Relaxed structures: monolayer GaTe on Ni(100)

The learned potential PET-MAD placed the sheet on the contact. DFT then relaxed the sheet and the contact's outer planes.

The sheet on a slab of the contact (Ga10Ni60Te10), relaxed in r2SCAN+rVV10:
80
Lattice="0 7.0388 0 -10.1596 -3.5194 0 0 0 28.17" pbc="T T F"
Ni -8.466 -1.76 6.964
Ni -5.08 -1.76 6.964
Ni -6.773 0 6.964
Ni -3.386 0 6.964
Ni 0 0 6.964
Ni -8.466 1.76 6.964
Ni -5.08 1.76 6.964
Ni -1.693 1.76 6.964
Ni -6.773 3.519 6.964
Ni -3.386 3.519 6.964
Ni 0 3.519 6.964
Ni -1.693 5.279 6.964
Ni -6.773 -1.76 8.646
Ni -8.466 0 8.646
Ni -5.08 0 8.646
Ni -1.693 0 8.646
Ni -6.773 1.76 8.646
Ni -3.386 1.76 8.646
Ni 0 1.76 8.646
Ni -8.466 3.519 8.646
Ni -5.08 3.519 8.646
Ni -1.693 3.519 8.646
Ni -3.386 5.279 8.646
Ni 0 5.279 8.646
Ni -8.466 -1.76 10.408
Ni -5.08 -1.76 10.408
Ni -6.773 0 10.408
Ni -3.386 0 10.408
Ni 0 0 10.408
Ni -8.466 1.76 10.408
Ni -5.08 1.76 10.408
Ni -1.693 1.76 10.408
Ni -6.773 3.519 10.408
Ni -3.386 3.519 10.408
Ni 0 3.519 10.408
Ni -1.693 5.279 10.408
Ni -3.389 1.761 12.148
Ni -3.386 5.277 12.149
Ni -6.771 -1.752 12.157
Ni -8.464 -0.002 12.17
Ni -5.07 0.001 12.155
Ni -1.675 0 12.154
Ni -6.772 1.752 12.156
Ni -0.002 1.768 12.159
Ni -8.472 3.519 12.157
Ni -5.098 3.521 12.153
Ni -1.702 3.519 12.16
Ni -0.001 5.269 12.159
Ni -3.417 0 13.833
Ni -3.362 3.52 13.842
Ni -8.466 -1.749 13.871
Ni -6.765 -0.001 13.883
Ni -0.005 -0.001 13.877
Ni -8.467 1.745 13.869
Ni -5.083 1.775 13.874
Ni -1.7 1.752 13.871
Ni -6.765 3.519 13.857
Ni -0.01 3.517 13.891
Ni -5.075 5.272 13.87
Ni -1.691 5.29 13.873
Te -8.394 3.483 15.893
Te -2.186 -0.045 16.002
Te -4.374 3.464 16.09
Te -6.329 -0.054 16.271
Te -0.246 3.466 16.303
Ga -4.19 1.106 17.436
Ga -2.364 4.677 17.443
Ga -0.172 1.048 17.485
Ga -8.36 1.238 17.474
Ga -6.447 4.57 17.465
Ga -4.277 1.145 19.893
Ga -0.231 1.099 19.947
Ga -8.37 1.2 19.923
Ga -6.367 4.624 19.926
Ga -2.304 4.687 19.898
Te -6.332 -0.03 21.127
Te -0.253 3.495 21.125
Te -2.282 -0.035 21.211
Te -4.31 3.481 21.175
Te -8.371 3.493 21.269

The sheet on a slab of the contact (Ga10Ni72Te10), relaxed in r2SCAN+rVV10:
92
Lattice="0 7.0388 0 -10.1596 -3.5194 0 0 0 29.9077" pbc="T T F"
Ni -6.773 -1.76 6.964
Ni -8.466 0 6.964
Ni -5.08 0 6.964
Ni -1.693 0 6.964
Ni -6.773 1.76 6.964
Ni -3.386 1.76 6.964
Ni 0 1.76 6.964
Ni -8.466 3.519 6.964
Ni -5.08 3.519 6.964
Ni -1.693 3.519 6.964
Ni -3.386 5.279 6.964
Ni 0 5.279 6.964
Ni -8.466 -1.76 8.646
Ni -5.08 -1.76 8.646
Ni -6.773 0 8.646
Ni -3.386 0 8.646
Ni 0 0 8.646
Ni -8.466 1.76 8.646
Ni -5.08 1.76 8.646
Ni -1.693 1.76 8.646
Ni -6.773 3.519 8.646
Ni -3.386 3.519 8.646
Ni 0 3.519 8.646
Ni -1.693 5.279 8.646
Ni -6.773 -1.76 10.406
Ni -8.466 0 10.406
Ni -5.08 0 10.406
Ni -1.693 0 10.406
Ni -6.773 1.76 10.406
Ni -3.386 1.76 10.406
Ni 0 1.76 10.406
Ni -8.466 3.519 10.406
Ni -5.08 3.519 10.406
Ni -1.693 3.519 10.406
Ni -3.386 5.279 10.406
Ni 0 5.279 10.406
Ni -8.466 -1.76 12.15
Ni -5.08 -1.76 12.15
Ni -6.773 0 12.15
Ni -3.386 0 12.15
Ni 0 0 12.15
Ni -8.466 1.76 12.15
Ni -5.08 1.76 12.15
Ni -1.693 1.76 12.15
Ni -6.773 3.519 12.15
Ni -3.386 3.519 12.15
Ni 0 3.519 12.15
Ni -1.693 5.279 12.15
Ni -6.771 -1.754 13.898
Ni -8.464 -0.002 13.91
Ni -5.071 0.001 13.896
Ni -1.675 0.001 13.895
Ni -6.771 1.754 13.898
Ni -3.389 1.761 13.89
Ni -0.002 1.766 13.901
Ni -8.472 3.52 13.898
Ni -5.098 3.521 13.894
Ni -1.701 3.519 13.901
Ni -3.386 5.278 13.889
Ni -0.001 5.271 13.9
Ni -8.466 -1.748 15.611
Ni -6.764 -0.001 15.621
Ni -3.417 -0.001 15.572
Ni -0.003 -0.001 15.621
Ni -8.467 1.744 15.61
Ni -5.084 1.775 15.617
Ni -1.7 1.751 15.613
Ni -6.766 3.519 15.599
Ni -3.362 3.52 15.581
Ni -0.011 3.517 15.63
Ni -5.074 5.272 15.611
Ni -1.691 5.289 15.614
Te -8.39 3.489 17.63
Te -2.178 -0.036 17.732
Te -4.368 3.475 17.826
Te -6.32 -0.045 18.005
Te -0.24 3.476 18.041
Ga -4.179 1.116 19.17
Ga -0.167 1.055 19.22
Ga -8.351 1.243 19.212
Ga -6.443 4.579 19.199
Ga -2.359 4.689 19.179
Ga -4.272 1.143 21.628
Ga -2.295 4.686 21.634
Ga -0.227 1.1 21.683
Ga -8.364 1.198 21.661
Ga -6.359 4.625 21.661
Te -6.326 -0.032 22.864
Te -2.276 -0.036 22.947
Te -4.304 3.48 22.909
Te -0.247 3.494 22.864
Te -8.365 3.493 23.002
